Crystal record: Fr2NiH2F2 (Fmmm)

Fr2NiH2F2 was derived from Fr2PtH4 (I4/mmm; itself a constructed crystal) by replacing Pt by Ni, then replacing 50% of the H by F in an ordered pattern.

How was it computed?
VASP relaxed the cell in HSE06, with PBE PAW potentials (H, F, Ni, Fr_sv), a 520 eV cutoff, Gaussian smearing of 0.02 eV, 25% exact exchange screened at 0.2 1/Å, and energies, forces and stresses corrected to twice the k-points along each axis by r2SCAN's change. A copy was also relaxed with r2SCAN (VASP).

Computing times, on virtual CPUs of a shared Intel Xeon server
Method | k-points | One run
HSE06 (VASP) | 3×3×3 | 4.1 min on 8 CPUs
r2SCAN (VASP) | 5×5×5 | 6.5 min on 2 CPUs
HLE17 (VASP) | 5×5×5 | 49 min on 1 CPU
DD-r2SCANH (VASP) | 3×3×3 | 4.7 min on 6 CPUs
One run is the wall time to compute the 7-atom cell from scratch, at fixed geometry with those k-points, plus any analysis of its bands, orbitals and charges, which differs between methods. One run of DD-r2SCANH (VASP) leaves out the run for its permittivity. Semilocal runs correct the energies, forces and stresses of HSE06 (VASP) for a coarse k-mesh, and a single run's time leaves them out.

The properties listed below are for a state with no moment on Ni. The HSE06 k-mesh is coarse, which can put its gap about 0.05 eV off.

Where are the atoms?
The crystal is orthorhombic (Fmmm). Its primitive cell in POSCAR format:
Fr2NiH2F2
1.0
-3.3491 3.3491 4.1459
3.3491 -3.3491 4.1459
3.1796 3.1796 -4.1459
H F Ni Fr
2 2 1 2
Direct
0.1739 0.1739 0.3477
0.8261 0.8261 0.6523
0.1951 0.8049 0
0.8049 0.1951 0
0 0 0
0.75 0.25 0.5
0.25 0.75 0.5

What does the calculation predict?
Band gap (eV): HSE06 gives 3.57, r2SCAN gives 1.50
Formation energy (eV/atom): HSE06 gives −1.333, r2SCAN gives −1.328
Volume per atom (Å³): HSE06 gives 25.23, r2SCAN gives 24.53
Harmonic-mean electron mass (m_e): HSE06 gives 0.977, r2SCAN gives 1.125

In HSE06 the gap is indirect; the conduction edge is mainly Ni d. The hybrid DD-r2SCANH in the program VASP disagrees on the band gap, giving 5.30 eV. HLE17 in the program VASP disagrees on the harmonic-mean electron mass, giving 1.443 m_e. mBJ in the program VASP has no result, as it failed a test of convergence. The Bethe-Salpeter method HSE06+BSE in the program VASP has no result, as its attraction between an electron and a hole came out nearly as large as the gap, or larger.

What is known of its stability?
At 0 K, the machine-learned potential PET-MAD-S 1.6 finds almost no stiffness against one strain. Its HSE06 energy of mixing from Fr2NiH4 and Fr2NiF4 in the I4/mmm structure is +25 meV/atom.